Relaxed structures: Cmcm AgCuS(010) on F-43m ZnSe(100)

2 cells of AgCuS(010) on 4 of ZnSe(100), with [001] along [01-1]; the film is strained by +1.5% and −1.6% in the plane and −0.2% along its normal. The learned potential PET-MAD placed the film on the substrate, for up to three pairs of terminations. DFT then relaxed up to 6 Å on each side of the interface, with the rest of the substrate held and the rest of the film rigid, and the same atoms of each slab alone.

The interface (28 Ag, 28 Cu, 28 S, 28 Se and 28 Zn atoms), relaxed in r2SCAN+rVV10:
140
Lattice="0 7.9828 0 -7.9828 0 0 0 0 57.6" pbc="T T F"
Se -0.01 1.993 7.037
Se -4.001 5.985 7.037
Zn -0.003 0.492 8.763
Zn -0.001 3.499 8.76
Zn -3.995 4.484 8.763
Zn -3.992 7.491 8.76
Se -5.989 0.002 10.081
Se -2.001 0.002 10.083
Se -5.992 3.994 10.083
Se -1.997 3.993 10.081
Zn -5.965 1.998 11.51
Zn -2.016 1.999 11.512
Zn -6.007 5.99 11.512
Zn -1.974 5.989 11.51
Se -3.991 1.996 12.917
Se 0 1.996 12.917
Se -3.991 5.987 12.917
Se 0 5.987 12.917
Zn -3.991 0 14.328
Zn 0 0 14.328
Zn -3.991 3.991 14.328
Zn 0 3.991 14.328
Se -5.987 0 15.739
Se -1.996 0 15.739
Se -5.987 3.991 15.739
Se -1.996 3.991 15.739
Zn -5.987 1.996 17.151
Zn -1.996 1.996 17.151
Zn -5.987 5.987 17.151
Zn -1.996 5.987 17.151
Se -3.991 1.996 18.562
Se 0 1.996 18.562
Se -3.991 5.987 18.562
Se 0 5.987 18.562
Zn -3.991 0 19.973
Zn 0 0 19.973
Zn -3.991 3.991 19.973
Zn 0 3.991 19.973
Se -1.995 -0.001 21.378
Se -5.987 3.989 21.374
Se -1.995 3.989 21.374
Se -5.987 7.981 21.378
Zn -5.983 1.998 22.786
Zn -1.993 1.999 22.787
Zn -5.985 5.98 22.786
Zn -1.993 5.981 22.784
Se -7.979 1.946 24.2
Se -3.989 1.946 24.202
Se -7.981 6.032 24.2
Se -3.988 6.032 24.198
Zn -3.994 3.991 25.426
Zn -0.001 3.99 25.426
Zn -0.002 0.001 25.8
Zn -3.99 7.979 25.8
Se -5.988 7.961 27.095
Se -1.997 7.963 27.1
S -0.022 3.975 27.65
S -4.014 3.981 27.651
Cu -2.019 3.909 28.726
Cu -6.011 4.025 28.727
Ag -4.12 1.849 28.85
Ag -7.882 1.851 28.863
Ag -3.885 6.076 28.909
Ag -0.134 6.081 28.89
Cu -2.009 0.09 29.5
Cu -6 7.864 29.492
S -4.005 7.971 30.495
S -0.011 7.963 30.494
S -6.004 3.968 30.965
S -2.012 3.956 30.964
Cu -4.008 3.96 32.054
Cu -0.017 3.961 32.054
Ag -2.01 1.933 32.312
Ag -6.006 1.957 32.346
Ag -6.003 5.98 32.33
Ag -2.015 5.961 32.354
Cu -4.008 7.955 32.776
Cu -0.016 7.951 32.775
S -6.003 7.953 33.774
S -2.012 7.953 33.774
S -4.007 3.961 34.34
S -0.016 3.961 34.34
Cu -6.003 3.961 35.407
Cu -2.012 3.961 35.407
Ag -4.008 1.966 35.733
Ag -0.017 1.966 35.733
Ag -4.008 5.957 35.733
Ag -0.017 5.957 35.733
Cu -6.003 7.953 36.059
Cu -2.012 7.953 36.059
S -4.007 7.953 37.125
S -0.016 7.953 37.125
S -6.003 3.961 37.692
S -2.011 3.961 37.692
Cu -4.008 3.961 38.758
Cu -0.016 3.961 38.758
Ag -6.004 1.966 39.084
Ag -2.012 1.966 39.084
Ag -6.004 5.957 39.084
Ag -2.012 5.957 39.084
Cu -4.008 7.953 39.41
Cu -0.016 7.953 39.41
S -6.003 7.953 40.477
S -2.012 7.953 40.477
S -4.007 3.961 41.043
S -0.016 3.961 41.043
Cu -6.003 3.961 42.11
Cu -2.012 3.961 42.11
Ag -4.008 1.966 42.436
Ag -0.017 1.966 42.436
Ag -4.008 5.957 42.436
Ag -0.017 5.957 42.436
Cu -6.003 7.953 42.762
Cu -2.012 7.953 42.762
S -4.007 7.953 43.828
S -0.016 7.953 43.828
S -6.003 3.961 44.395
S -2.011 3.961 44.395
Cu -4.009 3.956 45.447
Cu -0.017 3.956 45.447
Ag -6.004 1.927 45.729
Ag -2.012 1.927 45.729
Ag -6.001 5.984 45.748
Ag -2.009 5.984 45.748
Cu -4.004 7.947 46.129
Cu -0.013 7.947 46.129
S -5.999 7.952 47.181
S -2.008 7.952 47.181
S -4.003 3.962 47.79
S -0.011 3.962 47.79
Cu -5.999 3.941 48.503
Cu -2.007 3.941 48.503
Ag -4.003 1.895 49.103
Ag -0.012 1.895 49.103
Ag -4 6.019 49.108
Ag -0.009 6.019 49.108
Cu -5.996 7.948 49.555
Cu -2.004 7.948 49.555
S -4 7.951 50.565
S -0.008 7.951 50.565

The strained slab of Cmcm AgCuS(010) alone (28 Ag, 28 Cu and 28 S atoms), relaxed in r2SCAN+rVV10:
84
Lattice="0 7.9828 0 -7.9828 0 0 0 0 36" pbc="T T F"
S -7.979 3.796 6.545
S -3.979 3.798 6.547
Cu -5.978 3.751 7.491
Cu -1.986 3.997 7.504
Ag -7.74 5.817 7.87
Ag -4.21 5.817 7.878
Ag -3.837 1.914 8.057
Ag -0.138 1.915 8.06
Cu -5.961 7.63 9.161
S -3.791 7.807 9.255
S -0.151 7.805 9.255
Cu -1.971 6.341 9.356
S -5.995 3.911 9.897
S -2.004 4.084 9.919
Cu -4.008 3.904 10.931
Cu 0 3.908 10.932
Ag -1.999 1.905 11.142
Ag -6.003 1.865 11.17
Ag -5.995 5.859 11.408
Cu -4.011 7.872 11.555
Cu -0.026 7.861 11.564
Ag -2.014 5.642 11.97
S -6.005 7.955 12.692
S -2.013 7.955 12.692
S -4.009 3.963 13.259
S -0.017 3.963 13.259
Cu -6.005 3.963 14.325
Cu -2.014 3.963 14.325
Ag -4.01 1.968 14.651
Ag -0.018 1.968 14.651
Ag -4.01 5.959 14.651
Ag -0.018 5.959 14.651
Cu -6.005 7.955 14.977
Cu -2.014 7.955 14.977
S -4.009 7.955 16.044
S -0.018 7.955 16.044
S -6.005 3.963 16.61
S -2.013 3.963 16.61
Cu -4.009 3.963 17.677
Cu -0.018 3.963 17.677
Ag -6.005 1.968 18.003
Ag -2.014 1.968 18.003
Ag -6.005 5.959 18.003
Ag -2.014 5.959 18.003
Cu -4.009 7.955 18.329
Cu -0.018 7.955 18.329
S -6.005 7.955 19.395
S -2.013 7.955 19.395
S -4.009 3.963 19.962
S -0.017 3.963 19.962
Cu -6.005 3.963 21.028
Cu -2.014 3.963 21.028
Ag -4.01 1.968 21.355
Ag -0.018 1.968 21.355
Ag -4.01 5.959 21.355
Ag -0.018 5.959 21.355
Cu -6.005 7.955 21.68
Cu -2.014 7.955 21.68
S -4.009 7.955 22.747
S -0.018 7.955 22.747
S -6.005 3.963 23.313
S -2.013 3.963 23.313
Cu -4.01 3.958 24.365
Cu -0.019 3.958 24.365
Ag -6.005 1.929 24.648
Ag -2.014 1.929 24.648
Ag -6.002 5.986 24.666
Ag -2.011 5.986 24.666
Cu -4.006 7.949 25.048
Cu -0.014 7.949 25.048
S -6.001 7.954 26.1
S -2.01 7.954 26.1
S -4.004 3.964 26.709
S -0.013 3.964 26.709
Cu -6.001 3.943 27.421
Cu -2.009 3.943 27.421
Ag -4.005 1.897 28.021
Ag -0.014 1.897 28.021
Ag -4.002 6.021 28.027
Ag -0.011 6.021 28.027
Cu -5.997 7.95 28.474
Cu -2.006 7.95 28.474
S -4.001 7.953 29.484
S -0.01 7.953 29.484

The interface (28 Ag, 28 Cu, 28 S, 28 Se and 28 Zn atoms), relaxed in r2SCAN+rVV10:
140
Lattice="0 7.9828 0 -7.9828 0 0 0 0 56" pbc="T T F"
Zn -5.993 2.002 6.937
Zn -2.001 5.994 6.937
Se -3.754 1.996 7.056
Se -0.246 1.997 7.061
Se -7.745 5.988 7.056
Se -4.238 5.988 7.061
Zn -3.996 0.002 8.523
Zn -0.004 0 8.523
Zn -3.995 3.991 8.523
Zn -0.005 3.993 8.523
Se -5.991 0.011 9.952
Se -5.992 3.98 9.952
Se -2 4.002 9.952
Se -2.001 7.972 9.952
Zn -5.987 1.996 11.364
Zn -1.996 1.996 11.364
Zn -5.987 5.987 11.364
Zn -1.996 5.987 11.364
Se -3.991 1.996 12.775
Se 0 1.996 12.775
Se -3.991 5.987 12.775
Se 0 5.987 12.775
Zn -3.991 0 14.186
Zn 0 0 14.186
Zn -3.991 3.991 14.186
Zn 0 3.991 14.186
Se -5.987 0 15.597
Se -1.996 0 15.597
Se -5.987 3.991 15.597
Se -1.996 3.991 15.597
Zn -5.987 1.996 17.008
Zn -1.996 1.996 17.008
Zn -5.987 5.987 17.008
Zn -1.996 5.987 17.008
Se -3.991 1.996 18.42
Se 0 1.996 18.42
Se -3.991 5.987 18.42
Se 0 5.987 18.42
Zn -0.012 0.001 19.839
Zn -3.972 3.993 19.84
Zn -0.017 3.99 19.816
Zn -3.967 7.982 19.814
Se -5.963 0 21.194
Se -6.002 3.992 21.198
Se -2.009 0 21.277
Se -1.974 3.992 21.28
Zn -5.963 1.994 22.586
Zn -5.999 5.99 22.588
Zn -1.992 1.994 22.714
Zn -1.987 5.989 22.715
Se -7.892 1.803 24.065
Se -4.053 2.192 24.092
Se -4.068 5.802 24.068
Se -7.908 6.197 24.091
Zn -3.754 0.002 24.797
Zn -0.215 3.996 24.76
Ag -7.854 0.076 26.195
Ag -4.136 4.051 26.162
S -1.529 3.935 26.617
S -2.455 7.926 26.655
Cu -1.946 1.936 27.349
Cu -2.009 5.916 27.352
Ag -7.5 3.983 27.913
Ag -4.236 7.973 28.325
S -6.763 0 28.613
S -5.143 3.992 28.6
Cu -5.948 1.993 28.921
Cu -5.962 5.985 28.931
S -1.964 1.974 29.603
S -1.96 5.949 29.605
Cu -2.101 3.961 30.584
Cu -1.878 7.954 30.558
Ag -3.98 1.691 30.925
Ag -7.921 2.293 30.891
Ag -7.922 5.63 30.899
Ag -3.977 6.235 30.926
Cu -5.704 3.962 31.019
Cu -6.197 7.95 30.997
S -5.963 1.97 32.285
S -5.963 5.961 32.285
S -1.972 3.965 32.852
S -1.972 7.957 32.852
Cu -1.972 1.97 33.918
Cu -1.972 5.961 33.918
Ag -7.959 3.966 34.245
Ag -3.968 3.966 34.245
Ag -7.959 7.957 34.245
Ag -3.968 7.958 34.245
Cu -5.964 1.97 34.57
Cu -5.964 5.962 34.57
S -5.963 3.965 35.637
S -5.963 7.957 35.637
S -1.972 1.97 36.203
S -1.972 5.961 36.203
Cu -1.972 3.966 37.27
Cu -1.972 7.957 37.27
Ag -7.959 1.97 37.596
Ag -3.968 1.97 37.596
Ag -7.959 5.962 37.596
Ag -3.968 5.962 37.596
Cu -5.964 3.966 37.922
Cu -5.964 7.957 37.922
S -5.963 1.97 38.989
S -5.963 5.961 38.989
S -1.972 3.965 39.555
S -1.972 7.957 39.555
Cu -1.972 1.97 40.622
Cu -1.972 5.961 40.622
Ag -7.959 3.966 40.948
Ag -3.968 3.966 40.948
Ag -7.959 7.957 40.948
Ag -3.968 7.958 40.948
Cu -5.964 1.97 41.273
Cu -5.964 5.962 41.273
S -5.963 3.965 42.34
S -5.963 7.957 42.34
S -1.972 1.97 42.907
S -1.972 5.961 42.907
Cu -1.967 3.967 43.958
Cu -1.967 7.958 43.958
Ag -7.921 1.97 44.241
Ag -7.921 5.962 44.241
Ag -3.994 1.967 44.26
Ag -3.994 5.959 44.26
Cu -5.957 3.962 44.641
Cu -5.957 7.954 44.641
S -5.963 1.966 45.693
S -5.963 5.958 45.693
S -1.973 3.961 46.302
S -1.973 7.952 46.302
Cu -1.952 1.966 47.015
Cu -1.952 5.957 47.015
Ag -7.888 3.961 47.614
Ag -4.03 3.958 47.62
Ag -4.03 7.95 47.62
Ag -7.888 7.953 47.614
Cu -5.959 1.962 48.067
Cu -5.959 5.954 48.067
S -5.962 3.958 49.077
S -5.962 7.949 49.077
